Relaxed crystal structures

Rb3Sb2Cl9 (P-3m1), relaxed in r2SCAN+rVV10:
{"group": "P-3m1", "cell": {"a": 7.365, "c": 9.142}, "sites": [["Rb", "1a", 0, 0, 0], ["Rb", "2d", "1/3", "2/3", 0.3355], ["Sb", "2d", "1/3", "2/3", 0.8066], ["Cl", "3e", 0.5, 0, 0], ["Cl", "6i", 0.1685, 0.8315, 0.6576]]}

Cs3Sb2Cl9 (R3m), relaxed in r2SCAN+rVV10:
{"group": "R3m", "cell": {"a": 7.413, "c": 27.744}, "sites": [["Cs", "3a", 0, 0, 0], ["Cs", "3a", 0, 0, 0.2199], ["Cs", "3a", 0, 0, 0.7772], ["Sb", "3a", 0, 0, 0.3799], ["Sb", "3a", 0, 0, 0.5102], ["Cl", "9b", 0.1624, 0.8376, 0.3306], ["Cl", "9b", 0.8253, 0.1747, 0.4449], ["Cl", "9b", 0.1678, 0.8322, 0.5563]]}

Cs3As2Cl9 (R3m), relaxed in r2SCAN+rVV10:
{"group": "R3m", "cell": {"a": 7.261, "c": 27.008}, "sites": [["Cs", "3a", 0, 0, 0], ["Cs", "3a", 0, 0, 0.2163], ["Cs", "3a", 0, 0, 0.775], ["As", "3a", 0, 0, 0.3779], ["As", "3a", 0, 0, 0.5074], ["Cl", "9b", 0.1565, 0.8435, 0.3313], ["Cl", "9b", 0.8324, 0.1676, 0.4425], ["Cl", "9b", 0.1594, 0.8406, 0.5523]]}
